Relaxed structures from a DFT study of interstitial H in amorphous In-Ga-Zn oxide (In:Ga:Zn = 1:3:6)

They can include metastable forms and reference structures, such as a clean host or a free molecule. Learned potentials proposed many of the starting structures, and made any amorphous part.

A periodic cell (Ga21HIn7O84Zn42, charge -1), relaxed in r2SCAN:
155
Lattice="12.4301 0 0 0 12.4301 0 0 0 12.4301" pbc="T T T"
Ga 8.256 9.517 0.103
Zn 5.449 11.542 0.075
O 0.52 4.345 0.222
Zn 3.251 1.509 0.426
Zn 6.277 6.843 0.436
Ga 3.631 8.759 0.352
Zn 5.067 4.125 0.84
O 3.445 5.21 0.895
O 4.98 9.889 0.872
O 7.378 11.001 0.931
Zn 11.335 3.422 1.099
O 4.423 0.25 1.322
Ga 1.889 4.321 1.421
Zn 11.295 8.634 1.366
O 9.365 9.001 1.436
Ga 8.738 12.331 1.418
O 11.505 6.585 1.452
O 7.715 1.402 1.717
Zn 9.592 5.931 1.668
O 0.714 9.858 1.683
O 2.441 2.629 1.778
O 2.79 8.123 1.815
O 10.858 12.147 1.802
O 9.663 3.951 2.044
Zn 5.889 1.178 2.141
O 5.649 6.505 2.17
Zn 6.236 9.925 2.226
O 5.817 3.168 2.289
Zn 7.914 3.178 2.447
Zn 0.136 11.55 2.536
O 1.734 0.173 2.788
O 12.252 2.898 2.752
In 3.55 6.453 2.813
O 1.62 5.386 2.911
H 8.637 11.817 2.981
Ga 1.303 1.901 3.136
Zn 0.172 6.812 3.059
Ga 1.95 9.302 3.116
Zn 3.59 12.124 3.067
O 8.473 6.594 3.197
O 11.207 8.28 3.446
In 9.128 8.646 3.547
O 3.48 10.296 3.645
Zn 10.617 3.272 3.67
Ga 6.311 7.288 3.663
O 7.01 9.047 3.664
Zn 10.184 12.331 3.694
O 5.034 0.814 4.041
O 1.531 7.759 4.151
O 0.733 10.4 4.231
In 5.23 3.177 4.272
O 4.503 7.554 4.343
O 9.72 1.712 4.402
O 7.425 3.685 4.381
O 4.058 4.859 4.423
O 12.082 0.451 4.544
O 2.16 2.564 4.625
Zn 2.112 4.452 4.582
O 9.86 10.594 4.687
O 10.496 4.66 5.046
In 8.483 5.457 5.017
Zn 4.119 9.307 5.124
In 11.541 9.387 5.171
Zn 8.104 2.153 5.381
O 6.719 6.616 5.35
Ga 0.907 11.846 5.364
O 7.465 0.327 5.714
O 9.277 8.058 5.703
Ga 5.665 0.519 5.793
Zn 10.995 1.375 5.822
Zn 4.848 6.048 5.843
Zn 1.441 7.003 5.937
O 0.953 5.117 5.95
Zn 8.699 11.319 6.078
O 5.333 2.328 6.219
Zn 7.317 8.357 6.198
O 2.19 0.262 6.313
Ga 11.788 4.372 6.306
Zn 2.241 2.161 6.47
O 12.181 7.958 6.611
O 5.413 8.959 6.567
O 2.72 9.65 6.747
O 12.351 10.86 6.731
O 12.029 2.606 6.89
O 3.199 6.516 6.886
O 8.621 5.773 7.114
O 10.03 0.202 7.155
O 8.387 2.741 7.209
In 10.312 7.078 7.258
O 7.838 10.02 7.254
O 5.061 11.963 7.252
Zn 3.116 11.455 7.432
Zn 0.97 9.341 7.525
O 3.107 3.437 7.628
O 5.531 5.037 7.568
Zn 3.918 8.228 7.57
Ga 5.032 3.297 7.754
O 11.103 5.121 7.895
Zn 5.984 10.294 7.865
Ga 11.357 11.658 8.088
Ga 8.777 1.247 8.155
Zn 9.159 4.179 8.213
Ga 2.867 5.224 8.213
Zn 7.027 6.008 8.347
Ga 11.796 2.172 8.706
O 1.324 6.173 8.764
O 0.014 0.472 8.929
O 7.573 0.217 8.983
O 6.894 7.833 9.039
O 10.496 10.373 8.956
In 8.595 9.333 9.052
Zn 5.357 0.172 9.159
O 9.982 7.768 9.231
O 5.217 2.248 9.3
O 10.019 2.22 9.281
Ga 12.314 5.187 9.332
O 3.167 11.895 9.34
O 3.473 8.241 9.393
O 0.757 9.063 9.378
O 0.385 3.431 9.545
O 8.277 5.138 9.689
O 5.515 10.127 9.81
O 3.525 4.848 9.908
Ga 1.79 7.653 9.9
Zn 3.499 10.124 10.013
Zn 11.371 9.071 10.092
Zn 1.546 0.104 10.245
Zn 3.476 2.99 10.329
Ga 5.889 8.417 10.495
Zn 9.635 6.41 10.605
O 11.482 5.934 10.707
Zn 7.981 12.027 10.759
O 8.583 10.214 10.886
Ga 6.103 2.084 11.04
O 6.041 0.234 11.092
O 2.2 1.76 11.155
Zn 9.546 2.06 11.237
O 7.751 2.824 11.3
Zn 0.617 2.844 11.407
Ga 7.712 4.682 11.398
Zn 3.53 5.959 11.479
O 1.813 6.974 11.572
O 4.647 7.601 11.703
O 2.603 9.866 11.733
O 0.435 11.763 11.659
O 6.062 5.146 11.945
O 7.163 8.202 11.893
O 11.87 8.919 11.921
O 9.307 0.252 12.048
O 11.313 2.162 12.035
O 4.659 2.671 11.974
Ga 0.847 10.074 12.248
O 8.899 5.771 12.282
Zn 0.114 6.344 12.265
Zn 11.327 0.187 12.388

A periodic cell (Ga21HIn7O84Zn42, charge -1), relaxed in HSE06:
155
Lattice="12.4301 0 0 0 12.4301 0 0 0 12.4301" pbc="T T T"
Ga 8.262 9.518 0.102
Zn 5.447 11.554 0.095
O 0.529 4.34 0.23
Zn 3.255 1.519 0.428
Zn 6.268 6.835 0.432
Ga 3.646 8.77 0.362
Zn 5.075 4.114 0.835
O 3.457 5.207 0.891
O 4.986 9.896 0.888
O 7.386 11.002 0.923
Zn 11.351 3.397 1.108
O 4.426 0.26 1.332
Ga 1.902 4.328 1.417
O 11.513 6.597 1.448
Zn 11.286 8.637 1.359
O 9.358 9.006 1.443
Ga 8.739 12.333 1.414
O 7.711 1.391 1.726
Zn 9.602 5.919 1.657
O 0.725 9.865 1.69
O 2.438 2.638 1.776
O 2.802 8.125 1.817
O 10.863 12.146 1.807
O 9.67 3.94 2.034
Zn 5.885 1.187 2.173
O 5.644 6.527 2.175
Zn 6.268 9.935 2.222
O 5.825 3.176 2.303
Zn 7.924 3.166 2.447
Zn 0.147 11.556 2.545
O 1.734 0.189 2.797
O 12.255 2.899 2.766
In 3.558 6.457 2.8
O 1.644 5.397 2.901
H 8.63 11.794 2.971
Ga 1.31 1.913 3.136
Zn 0.176 6.819 3.051
Ga 1.952 9.304 3.116
Zn 3.586 12.126 3.074
O 8.495 6.582 3.194
O 11.2 8.288 3.446
In 9.13 8.621 3.546
Zn 10.611 3.276 3.669
Ga 6.285 7.302 3.673
O 7.02 9.035 3.661
O 3.468 10.298 3.655
Zn 10.182 12.325 3.693
O 5.034 0.823 4.056
O 1.518 7.771 4.148
O 0.734 10.404 4.24
In 5.269 3.202 4.282
O 4.485 7.55 4.342
O 9.723 1.709 4.4
O 7.439 3.684 4.387
O 4.072 4.851 4.42
O 12.073 0.437 4.558
O 2.142 2.573 4.631
Zn 2.121 4.457 4.574
O 9.858 10.585 4.694
O 10.479 4.658 5.047
In 8.48 5.468 5.007
Zn 4.09 9.298 5.136
In 11.544 9.396 5.153
O 6.711 6.609 5.335
Zn 8.119 2.149 5.39
Ga 0.897 11.844 5.375
O 7.462 0.323 5.706
O 9.261 8.047 5.695
Ga 5.671 0.53 5.798
Zn 10.988 1.365 5.826
Zn 4.84 6.045 5.842
O 0.93 5.121 5.917
Zn 1.424 6.998 5.93
Zn 8.695 11.316 6.083
O 5.341 2.34 6.218
Zn 7.311 8.358 6.189
O 2.185 0.256 6.314
Ga 11.776 4.375 6.297
Zn 2.275 2.152 6.459
O 12.161 7.969 6.592
O 5.406 8.948 6.572
O 12.342 10.862 6.737
O 2.714 9.646 6.759
O 11.986 2.62 6.894
O 3.194 6.51 6.887
O 8.615 5.782 7.099
O 10.025 0.199 7.166
O 8.396 2.733 7.217
In 10.302 7.086 7.242
O 5.066 11.966 7.248
O 7.842 10.012 7.264
Zn 3.121 11.458 7.429
Zn 0.951 9.341 7.519
O 3.117 3.439 7.629
O 5.529 5.038 7.577
Zn 3.905 8.221 7.577
Ga 5.035 3.301 7.756
O 11.099 5.141 7.878
Zn 5.985 10.288 7.857
Ga 11.352 11.659 8.093
Ga 8.781 1.247 8.168
Zn 9.151 4.191 8.189
Ga 2.88 5.224 8.218
Zn 7.027 6.014 8.354
Ga 11.786 2.17 8.701
O 1.328 6.158 8.758
O 0.009 0.476 8.923
O 7.572 0.232 8.994
In 8.607 9.331 9.048
O 10.492 10.387 8.972
O 6.91 7.836 9.06
Zn 5.335 0.166 9.168
O 9.982 7.773 9.207
O 5.221 2.25 9.298
O 10.02 2.204 9.289
Ga 12.31 5.188 9.311
O 3.164 11.88 9.34
O 3.455 8.23 9.394
O 0.751 9.044 9.368
O 0.359 3.433 9.541
O 8.278 5.13 9.683
O 5.505 10.117 9.802
O 3.526 4.851 9.909
Ga 1.779 7.641 9.894
Zn 3.492 10.107 10.021
Zn 11.376 9.075 10.09
Zn 1.547 0.114 10.246
Zn 3.495 2.993 10.334
Ga 5.909 8.43 10.508
Zn 9.641 6.396 10.581
O 11.489 5.943 10.684
Zn 7.973 12.013 10.76
O 8.564 10.197 10.878
Ga 6.113 2.076 11.031
O 6.035 0.232 11.093
O 2.202 1.772 11.153
Zn 9.549 2.047 11.237
O 7.752 2.823 11.299
Zn 0.611 2.85 11.399
Ga 7.722 4.678 11.393
Zn 3.527 5.976 11.477
O 1.803 6.963 11.561
O 4.65 7.616 11.7
O 2.605 9.861 11.745
O 0.447 11.765 11.667
O 7.154 8.214 11.918
O 11.867 8.948 11.924
O 9.305 0.244 12.047
O 11.317 2.155 12.039
O 4.675 2.662 11.97
O 6.081 5.139 11.954
O 8.91 5.764 12.266
Zn 0.108 6.323 12.256
Ga 0.853 10.08 12.259
Zn 11.329 0.182 12.393

A periodic cell (Ga21HIn7O84Zn42, charge -1), relaxed in r2SCAN:
155
Lattice="12.4301 0 0 0 12.4301 0 0 0 12.4301" pbc="T T T"
O 4.415 10.03 0.075
Zn 5.576 11.528 0.133
Ga 8.116 9.509 0.192
O 0.619 4.345 0.252
Zn 3.368 1.483 0.508
Zn 6.156 6.904 0.601
Zn 5.173 4.066 0.949
O 7.43 11.121 0.868
O 3.532 5.168 0.953
Zn 11.386 3.481 1.101
Ga 8.791 12.332 1.215
O 4.551 0.211 1.423
Zn 11.168 8.548 1.363
Ga 1.973 4.28 1.468
O 11.556 6.539 1.467
O 9.284 9.006 1.476
Zn 9.613 5.882 1.684
O 0.69 9.886 1.702
O 3.012 8.257 1.795
O 10.628 12.114 1.847
O 2.518 2.598 1.856
O 9.689 3.884 2.039
Zn 4.647 9.574 2.032
H 6.066 8.945 2.125
O 7.96 1.091 2.304
O 5.97 2.988 2.301
Zn 6.051 0.956 2.378
O 5.705 6.379 2.357
Zn 8.003 3.072 2.505
Zn 0.075 11.534 2.627
O 1.7 0.16 2.675
O 12.259 2.867 2.737
O 1.66 5.37 2.931
In 3.57 6.449 2.851
Zn 0.156 6.809 3.09
Ga 1.867 9.316 3.107
Zn 3.542 12.249 3.129
Ga 1.294 1.87 3.166
O 8.687 6.55 3.242
O 11.227 8.348 3.412
In 9.11 8.632 3.55
O 3.492 10.303 3.514
Zn 10.675 3.346 3.699
Ga 6.22 7.539 3.705
Zn 10.208 0.047 3.751
O 4.993 0.795 4.132
O 1.6 7.733 4.065
O 7.197 9.045 4.179
In 5.329 3.225 4.282
O 0.726 10.388 4.285
O 7.481 3.681 4.401
O 4.429 7.656 4.357
O 12.184 0.475 4.535
O 9.809 1.783 4.495
O 4.097 4.86 4.458
Zn 2.172 4.411 4.604
O 9.824 10.773 4.597
O 2.125 2.525 4.664
In 8.465 5.476 5.027
O 10.542 4.674 5.099
Zn 4.02 9.373 5.188
In 11.41 9.406 5.214
O 6.711 6.644 5.341
Zn 8.142 2.163 5.425
Ga 0.903 11.806 5.464
O 7.473 0.356 5.731
O 9.538 8.275 5.801
Ga 5.671 0.547 5.861
Zn 11.114 1.399 5.863
Zn 4.896 6.089 5.878
Zn 1.512 7.016 5.903
O 1.024 5.13 5.957
Zn 7.327 8.502 6.081
Zn 8.666 11.309 6.07
O 5.417 2.374 6.234
Ga 11.857 4.401 6.332
O 2.168 0.255 6.405
Zn 2.141 2.175 6.53
O 12.278 7.932 6.526
O 5.35 8.995 6.589
O 2.697 9.732 6.733
O 12.281 10.85 6.76
O 12.179 2.624 6.918
O 3.242 6.563 6.91
O 8.681 5.839 7.107
O 10.085 0.261 7.159
O 8.41 2.803 7.231
In 10.409 7.109 7.282
O 7.825 10.045 7.285
O 5.067 12.01 7.328
Zn 0.967 9.314 7.49
O 3.133 3.453 7.604
O 5.546 5.066 7.601
Zn 3.901 8.289 7.649
Zn 3.112 11.49 7.584
Ga 5.052 3.322 7.769
O 11.189 5.147 7.93
Zn 5.953 10.274 7.885
Ga 8.852 1.31 8.147
Ga 11.327 11.662 8.144
Zn 9.203 4.244 8.217
Ga 2.938 5.24 8.232
Zn 7.062 6.051 8.338
Ga 11.872 2.198 8.736
O 1.463 6.195 8.893
O 7.673 0.268 8.986
O 0.003 0.47 8.99
O 10.417 10.421 9.014
Zn 5.612 0.228 9.136
O 6.864 7.825 9.096
In 8.527 9.3 9.09
O 9.953 7.759 9.239
O 5.287 2.268 9.314
O 10.083 2.322 9.255
O 0.559 8.874 9.254
Ga 12.423 5.221 9.356
O 3.517 8.386 9.468
O 3.119 11.892 9.459
O 0.463 3.447 9.58
O 8.29 5.151 9.71
O 5.639 10.167 9.823
O 3.613 4.736 9.896
Ga 1.828 7.808 9.985
Zn 11.279 9.065 10.108
Zn 1.522 0.097 10.323
Zn 3.514 2.884 10.335
Zn 3.706 10.315 10.379
Ga 5.835 8.417 10.538
Zn 9.714 6.396 10.611
O 11.582 5.974 10.728
Zn 8.031 11.953 10.73
O 8.586 10.146 10.955
O 6.142 0.276 11.111
Ga 6.154 2.117 11.072
O 2.245 1.726 11.245
Zn 9.587 2.207 11.177
Zn 0.694 2.849 11.437
O 7.779 2.883 11.43
Ga 7.723 4.758 11.44
O 2.124 9.559 11.383
Zn 3.7 5.75 11.475
O 1.964 6.974 11.669
O 4.634 7.458 11.684
O 0.391 11.848 11.78
O 9.344 0.386 11.931
O 11.343 2.242 12.031
O 4.701 2.676 12.012
O 7.062 8.19 11.97
O 11.696 8.954 11.962
O 6.095 5.172 12.073
O 9.012 5.749 12.282
Zn 0.2 6.308 12.3
Ga 0.644 10.119 12.277
Zn 11.303 0.309 12.424
Ga 3.211 8.446 12.4

A periodic cell (Ga21HIn7O84Zn42, charge -1), relaxed in HSE06:
155
Lattice="12.4301 0 0 0 12.4301 0 0 0 12.4301" pbc="T T T"
Zn 11.299 0.3 0.003
O 4.433 10.012 0.104
Zn 5.565 11.531 0.122
Ga 8.113 9.515 0.203
O 0.623 4.342 0.258
Zn 3.369 1.488 0.498
Zn 6.148 6.89 0.598
Zn 5.18 4.056 0.94
O 3.544 5.163 0.941
O 7.43 11.128 0.861
Zn 11.402 3.454 1.116
Ga 8.787 12.335 1.215
O 4.55 0.215 1.417
Zn 11.156 8.558 1.358
Ga 1.987 4.29 1.459
O 11.563 6.556 1.462
O 9.275 9.013 1.486
Zn 9.625 5.87 1.677
O 0.705 9.9 1.711
O 2.51 2.604 1.839
O 3.011 8.243 1.791
O 10.614 12.112 1.852
O 9.695 3.877 2.036
Zn 4.644 9.56 2.042
H 6.073 8.927 2.172
O 7.95 1.089 2.293
O 5.966 2.995 2.32
Zn 6.038 0.964 2.395
O 5.703 6.385 2.363
Zn 8.01 3.059 2.514
Zn 0.087 11.537 2.649
O 1.702 0.173 2.704
O 12.265 2.871 2.758
In 3.585 6.449 2.838
O 1.688 5.382 2.917
Zn 0.158 6.822 3.083
Ga 1.868 9.314 3.11
Zn 3.546 12.238 3.124
Ga 1.311 1.888 3.158
O 8.707 6.541 3.244
O 11.219 8.362 3.412
In 9.113 8.613 3.549
O 3.486 10.294 3.518
Zn 10.667 3.345 3.701
Ga 6.208 7.552 3.705
Zn 10.201 0.037 3.757
O 4.991 0.784 4.14
O 1.588 7.738 4.064
O 7.214 9.037 4.181
In 5.356 3.252 4.29
O 0.724 10.379 4.299
O 7.491 3.686 4.41
O 4.42 7.652 4.354
O 12.161 0.448 4.545
O 9.805 1.78 4.493
O 4.108 4.857 4.455
Zn 2.177 4.422 4.594
O 9.825 10.769 4.616
O 2.124 2.539 4.658
In 8.463 5.486 5.021
O 10.528 4.671 5.103
Zn 4.006 9.363 5.197
In 11.404 9.405 5.21
O 6.71 6.643 5.326
Zn 8.152 2.165 5.437
Ga 0.887 11.797 5.471
O 7.469 0.358 5.732
O 9.549 8.271 5.799
Ga 5.674 0.552 5.857
Zn 11.106 1.39 5.864
O 1.002 5.131 5.929
Zn 4.893 6.093 5.872
Zn 1.495 7.012 5.9
Zn 7.326 8.5 6.077
Zn 8.655 11.306 6.074
O 5.416 2.381 6.224
Ga 11.846 4.404 6.325
O 2.161 0.249 6.39
Zn 2.184 2.165 6.509
O 12.267 7.941 6.526
O 5.345 8.981 6.596
O 2.692 9.726 6.742
O 12.271 10.85 6.771
O 12.142 2.635 6.917
O 3.235 6.551 6.91
O 8.679 5.851 7.095
O 10.082 0.264 7.172
O 8.408 2.799 7.243
In 10.404 7.115 7.277
O 7.829 10.033 7.297
O 5.077 12.01 7.324
Zn 0.951 9.319 7.497
O 3.144 3.451 7.604
O 5.553 5.069 7.601
Zn 3.882 8.278 7.646
Zn 3.115 11.499 7.57
Ga 5.06 3.33 7.762
O 11.187 5.163 7.918
Zn 5.954 10.258 7.885
Ga 11.319 11.665 8.15
Ga 8.861 1.316 8.158
Zn 9.194 4.257 8.201
Ga 2.943 5.236 8.233
Zn 7.063 6.062 8.346
Ga 11.861 2.201 8.726
O 1.464 6.18 8.893
O 7.688 0.272 8.993
O 12.419 0.479 8.987
O 10.414 10.438 9.037
Zn 5.647 0.245 9.116
O 6.885 7.834 9.118
In 8.543 9.3 9.09
O 9.961 7.767 9.225
O 5.302 2.275 9.304
O 10.082 2.32 9.261
Ga 12.416 5.223 9.342
O 0.562 8.865 9.263
O 3.081 11.873 9.445
O 3.489 8.378 9.461
O 0.438 3.452 9.575
O 8.294 5.154 9.707
O 5.615 10.154 9.821
O 3.613 4.736 9.892
Ga 1.819 7.79 9.986
Zn 11.288 9.07 10.111
Zn 1.51 0.106 10.324
Zn 3.532 2.882 10.329
Zn 3.673 10.285 10.325
Zn 9.72 6.39 10.598
Ga 5.863 8.432 10.559
O 11.59 5.985 10.714
Zn 8.029 11.947 10.738
O 8.554 10.131 10.95
O 6.141 0.279 11.101
Ga 6.164 2.114 11.063
O 2.245 1.74 11.234
Zn 9.594 2.197 11.179
Zn 0.686 2.856 11.429
O 7.782 2.885 11.414
Ga 7.734 4.756 11.435
O 2.133 9.564 11.404
Zn 3.694 5.763 11.466
O 1.965 6.976 11.667
O 4.639 7.463 11.666
O 0.397 11.852 11.795
O 9.342 0.382 11.934
O 11.346 2.233 12.041
O 4.715 2.669 12.002
O 7.056 8.198 12
O 11.695 8.99 11.97
O 6.115 5.163 12.079
O 9.019 5.744 12.273
Zn 0.199 6.295 12.294
Ga 0.657 10.128 12.29
Ga 3.228 8.454 12.399

A periodic cell (Ga21HIn7O84Zn42, charge -1), relaxed in r2SCAN:
155
Lattice="12.4301 0 0 0 12.4301 0 0 0 12.4301" pbc="T T T"
O 0.567 4.381 0.247
Ga 8.191 9.471 0.159
Ga 3.56 8.673 0.269
Zn 3.331 1.433 0.354
Zn 6.193 6.827 0.539
Zn 5.095 4.047 0.847
O 3.515 5.211 0.941
O 7.512 11.063 0.851
O 5.024 9.636 0.953
Zn 11.374 3.514 1.147
O 4.494 0.111 1.189
Ga 8.789 12.347 1.203
Ga 1.955 4.333 1.429
Zn 11.293 8.563 1.367
O 9.379 8.924 1.421
O 11.52 6.522 1.518
O 2.494 2.613 1.686
Zn 9.571 5.896 1.731
O 0.577 9.86 1.692
O 2.784 8.133 1.843
O 10.608 12.133 1.867
Zn 5.958 0.97 2.119
O 9.648 3.902 2.102
O 7.869 1.133 2.178
O 5.875 3.008 2.243
O 5.679 6.434 2.298
Zn 7.914 3.081 2.534
O 1.657 0.203 2.644
Zn 0.059 11.56 2.577
Zn 4.756 9.376 2.738
O 12.315 2.947 2.808
O 1.673 5.366 2.943
In 3.578 6.477 2.889
Zn 3.526 12.166 2.923
Ga 1.391 1.942 3.09
Zn 0.174 6.754 3.136
Ga 1.75 9.269 3.103
O 8.47 6.583 3.294
O 11.252 8.292 3.48
In 9.188 8.693 3.487
O 3.241 10.339 3.556
Zn 10.656 3.296 3.711
Ga 6.483 7.301 3.672
Zn 10.229 0.023 3.777
O 4.948 0.822 3.922
O 7.2 9.013 3.993
O 4.625 7.987 4.12
In 5.023 3.055 4.167
O 1.59 7.724 4.178
O 0.611 10.415 4.248
O 7.332 3.678 4.414
O 9.72 1.767 4.468
O 2.497 2.601 4.469
O 4.127 4.961 4.47
O 12.156 0.525 4.552
Zn 2.153 4.475 4.648
H 6.239 10.338 4.601
O 9.795 10.733 4.603
O 10.493 4.691 5.071
In 8.432 5.367 5.087
O 5.511 10.752 5.123
Zn 3.872 9.443 5.26
In 11.433 9.406 5.263
Zn 8.03 2.165 5.401
O 6.694 6.68 5.43
Ga 0.908 11.838 5.404
Ga 5.601 0.254 5.638
O 7.423 0.38 5.717
Zn 11.045 1.419 5.845
O 9.56 8.222 5.774
O 0.966 5.17 5.94
Zn 4.963 5.93 6
Zn 1.499 7.061 6.033
Zn 7.595 8.382 5.99
Zn 8.636 11.367 6.072
O 2.321 0.219 6.188
O 5.075 2.171 6.16
Zn 2.81 2.058 6.304
Ga 11.801 4.43 6.327
O 12.252 7.988 6.66
O 2.619 9.694 6.73
O 12.316 10.917 6.759
O 11.974 2.678 6.913
O 3.319 6.569 6.934
O 10.016 0.256 7.114
O 8.648 5.861 7.131
Zn 5.718 10.047 7.141
O 7.702 9.97 7.136
O 8.259 2.802 7.25
In 10.391 7.116 7.345
O 5.081 11.963 7.372
Zn 3.124 11.491 7.509
O 3.211 3.466 7.606
O 5.689 4.954 7.587
Zn 4.088 8.338 7.619
Zn 0.934 9.4 7.616
Ga 5.143 3.224 7.711
O 11.133 5.165 7.927
Ga 8.806 1.317 8.133
Ga 11.277 11.689 8.104
Zn 9.138 4.225 8.241
Ga 2.932 5.232 8.233
Zn 7.052 6.092 8.421
Ga 11.814 2.236 8.71
O 1.385 6.185 8.77
O 7.78 0.102 8.943
O 10.399 10.343 8.856
O 12.315 0.501 8.997
In 8.445 9.366 9.011
Zn 5.772 0.134 9.067
O 6.787 7.901 9.114
O 10.013 2.361 9.238
O 5.34 2.215 9.264
O 9.867 7.799 9.26
Ga 12.365 5.221 9.353
O 3.436 8.318 9.4
O 0.646 9.037 9.432
O 2.889 11.782 9.354
O 0.4 3.462 9.588
O 8.276 5.175 9.732
O 3.549 4.796 9.92
Ga 1.785 7.697 9.921
Zn 11.238 9.086 10.106
Zn 3.541 10.179 10.097
Zn 1.426 0.09 10.29
Zn 3.519 2.909 10.252
O 5.436 10.182 10.585
O 11.528 6.027 10.693
Zn 9.654 6.445 10.651
Ga 5.886 8.41 10.657
Zn 8.05 11.942 10.779
O 8.622 10.117 10.908
Ga 6.155 2.081 11.03
O 6.192 0.254 11.071
O 2.208 1.738 11.133
Zn 9.614 2.19 11.185
O 7.789 2.84 11.393
Zn 0.68 2.868 11.446
Ga 7.75 4.701 11.457
Zn 3.506 5.878 11.488
O 1.838 6.992 11.6
O 4.623 7.479 11.735
O 2.522 9.854 11.78
O 0.368 11.773 11.756
O 9.388 0.368 11.92
O 4.679 2.656 11.921
O 11.815 8.886 11.919
O 6.115 5.126 12.038
O 7.214 8.065 11.971
O 11.347 2.237 12.091
Ga 0.77 10.055 12.247
O 9.04 5.678 12.314
Zn 0.122 6.367 12.291
Zn 11.328 0.282 12.426
Zn 5.555 11.249 12.397

A periodic cell (Ga21HIn7O84Zn42, charge -1), relaxed in HSE06:
155
Lattice="12.4301 0 0 0 12.4301 0 0 0 12.4301" pbc="T T T"
Zn 11.326 0.273 0
Ga 8.184 9.479 0.165
Zn 3.334 1.439 0.347
O 0.573 4.37 0.258
Ga 3.579 8.687 0.281
Zn 6.187 6.814 0.531
Zn 5.103 4.037 0.841
O 7.516 11.074 0.842
O 3.528 5.208 0.934
O 5.027 9.646 0.969
O 4.496 0.12 1.193
Zn 11.392 3.482 1.16
Ga 8.79 12.352 1.195
Ga 1.971 4.34 1.421
Zn 11.28 8.573 1.364
O 9.369 8.944 1.431
O 11.522 6.536 1.516
O 2.491 2.619 1.677
Zn 9.578 5.888 1.725
O 0.583 9.867 1.707
O 2.804 8.135 1.85
O 10.598 12.131 1.868
Zn 5.954 0.981 2.136
O 9.656 3.9 2.096
O 7.87 1.133 2.167
O 5.877 3.016 2.257
O 5.682 6.455 2.301
Zn 7.924 3.071 2.538
Zn 0.069 11.562 2.606
O 1.658 0.217 2.66
O 12.318 2.94 2.826
Zn 4.75 9.371 2.75
O 1.698 5.376 2.928
In 3.595 6.476 2.876
Zn 3.525 12.171 2.922
Ga 1.405 1.956 3.084
Zn 0.177 6.76 3.127
Ga 1.755 9.268 3.108
O 8.472 6.581 3.298
O 11.236 8.3 3.477
In 9.183 8.686 3.485
O 3.24 10.342 3.556
Zn 10.648 3.297 3.71
Ga 6.483 7.301 3.682
Zn 10.213 0.01 3.777
O 4.949 0.837 3.934
O 7.205 9.005 3.997
O 4.621 7.977 4.126
In 5.063 3.071 4.181
O 1.575 7.726 4.17
O 0.616 10.402 4.266
O 7.346 3.68 4.42
O 9.724 1.762 4.467
O 2.484 2.607 4.471
O 4.142 4.955 4.46
O 12.132 0.481 4.558
Zn 2.164 4.481 4.632
H 6.245 10.33 4.608
O 9.787 10.72 4.612
O 10.479 4.685 5.074
In 8.432 5.374 5.084
O 5.52 10.752 5.119
In 11.426 9.4 5.252
Zn 3.874 9.45 5.261
Zn 8.047 2.164 5.411
O 6.697 6.674 5.427
Ga 0.894 11.823 5.421
Ga 5.61 0.254 5.631
O 7.425 0.38 5.711
Zn 11.045 1.406 5.843
O 9.567 8.217 5.774
O 0.946 5.168 5.904
Zn 4.958 5.935 5.997
Zn 1.487 7.052 6.022
Zn 7.606 8.382 5.983
Zn 8.632 11.364 6.082
O 2.292 0.22 6.204
O 5.085 2.189 6.156
Zn 2.814 2.054 6.289
Ga 11.794 4.43 6.317
O 12.24 7.988 6.646
O 2.617 9.688 6.733
O 12.296 10.905 6.766
O 11.958 2.682 6.906
O 3.31 6.559 6.932
O 10.018 0.256 7.123
O 8.65 5.871 7.121
O 8.284 2.802 7.25
O 7.713 9.96 7.152
Zn 5.727 10.058 7.154
In 10.39 7.119 7.337
O 5.079 11.98 7.359
Zn 3.124 11.491 7.506
O 3.207 3.469 7.602
O 5.685 4.96 7.587
Zn 4.072 8.332 7.634
Zn 0.924 9.393 7.607
Ga 5.13 3.237 7.707
O 11.135 5.175 7.912
Ga 8.825 1.325 8.139
Ga 11.273 11.686 8.11
Zn 9.139 4.238 8.228
Ga 2.932 5.232 8.234
Zn 7.05 6.098 8.424
Ga 11.815 2.233 8.698
O 1.381 6.171 8.765
O 7.784 0.131 8.946
O 10.386 10.368 8.891
Zn 5.788 0.17 9.043
O 12.312 0.503 8.988
In 8.455 9.353 9.015
O 6.803 7.903 9.139
O 10.025 2.357 9.24
O 9.878 7.802 9.244
O 5.344 2.231 9.257
Ga 12.36 5.217 9.339
O 2.867 11.753 9.35
O 3.415 8.301 9.408
O 0.636 9.013 9.419
O 0.386 3.461 9.58
O 8.278 5.174 9.727
O 3.548 4.8 9.917
Ga 1.77 7.684 9.921
Zn 11.244 9.096 10.108
Zn 3.526 10.16 10.106
Zn 1.425 0.095 10.288
Zn 3.532 2.914 10.253
Zn 9.656 6.436 10.635
O 5.416 10.177 10.603
O 11.522 6.007 10.683
Ga 5.9 8.422 10.675
Zn 8.044 11.938 10.774
O 8.586 10.107 10.902
Ga 6.164 2.081 11.021
O 6.191 0.261 11.058
O 2.209 1.747 11.126
Zn 9.62 2.179 11.181
O 7.793 2.844 11.379
Zn 0.672 2.871 11.436
Ga 7.757 4.7 11.45
Zn 3.504 5.894 11.481
O 1.82 6.966 11.587
O 4.624 7.488 11.738
O 2.513 9.834 11.794
O 0.377 11.775 11.766
O 9.387 0.362 11.915
O 4.693 2.65 11.915
O 11.811 8.913 11.927
O 6.128 5.116 12.041
O 7.207 8.075 11.995
O 11.35 2.227 12.095
O 9.032 5.684 12.307
Zn 0.111 6.339 12.284
Ga 0.773 10.062 12.266
Zn 5.553 11.255 12.399
